Relaxed structures: Al0.25Ga0.75N/In0.375Al0.625N on ZnO(0001)

Each layer is strained to the substrate's lattice, and an alloy is one quasirandom cell.

A superlattice of the two layers (Al23Ga17In8N48), relaxed in r2SCAN:
96
Lattice="6.456 0 0 -3.228 5.5911 0 0 0 31.1789" pbc="T T T"
N 3.218 1.86 0.498
N -0.021 1.872 0.56
N -1.615 4.627 0.572
N 1.57 4.628 0.778
Ga 1.605 0.924 1.179
Ga 4.818 0.943 1.238
Al -0.036 3.7 1.205
Ga 3.228 3.696 1.25
N 0.004 3.725 3.113
N 1.642 0.943 3.15
N 4.786 0.914 3.2
N 3.189 3.683 3.209
Al 1.589 4.643 3.729
Al 3.214 1.85 3.783
Ga -0.011 1.856 3.756
Ga -1.619 4.647 3.762
N 1.597 4.649 5.645
N 3.214 1.849 5.681
N -0.008 1.855 5.709
N -1.62 4.652 5.719
Ga 1.603 0.925 6.335
Ga 4.832 0.915 6.314
Ga -0.002 3.719 6.324
Ga 3.208 3.72 6.304
N 1.572 0.946 8.304
N 4.878 0.943 8.287
N 0 3.682 8.289
N 3.221 3.727 8.267
Al -0.005 1.864 8.896
Ga 3.229 1.86 8.874
Ga -1.613 4.649 8.899
Ga 1.608 4.654 8.9
N -0.001 1.91 10.812
N 3.237 1.867 10.823
N -1.575 4.635 10.87
N 1.582 4.639 10.864
Ga 1.62 0.942 11.431
Ga 4.844 0.937 11.452
Al 0.009 3.724 11.464
Ga 3.229 3.722 11.46
N 4.81 0.922 13.418
N 1.67 0.966 13.381
N 3.202 3.702 13.424
N 0.052 3.752 13.386
Ga 0.017 1.846 13.983
Al 3.238 1.867 14.02
Ga -1.617 4.682 13.975
Al 1.646 4.677 13.995
N 0.027 1.719 15.921
N 1.762 4.746 15.896
N -1.723 4.756 15.916
N 3.238 1.866 15.95
Al 4.875 0.949 16.532
In 0.012 3.734 16.531
Al 3.261 3.746 16.521
Al 1.617 0.933 16.57
N 4.878 1.079 18.44
N 3.376 3.682 18.423
N 1.618 0.936 18.521
N -0.1 3.668 18.636
Al 3.262 1.887 19.038
Al -1.599 4.649 19.144
Al 0.001 1.885 19.159
In 1.657 4.674 19.19
N 3.245 1.894 20.902
N 0.001 2.02 21.094
N -1.496 4.588 21.056
N 1.513 4.59 21.309
In 1.648 0.941 21.83
Al -0.021 3.747 21.841
In 4.821 0.976 21.914
In 3.272 3.702 21.956
N -0.024 3.879 23.844
N 1.758 0.871 23.995
N 4.695 0.88 24.061
N 3.226 3.713 24.133
In 0.012 1.881 24.61
Al -1.61 4.681 24.601
Al 1.591 4.671 24.6
Al 3.215 1.85 24.692
N -1.731 4.745 26.501
N 1.722 4.728 26.531
N 3.212 1.852 26.615
N 0.009 1.711 26.727
Al 4.835 0.931 27.215
In -0.023 3.745 27.249
Al 3.243 3.734 27.152
Al 1.612 0.908 27.254
N 4.833 1.058 29.116
N 3.363 3.654 29.074
N 1.616 0.906 29.199
N -0.13 3.649 29.355
Al 3.238 1.865 29.75
Al -0.022 1.837 29.812
Al -1.636 4.64 29.834
In 1.652 4.659 29.84
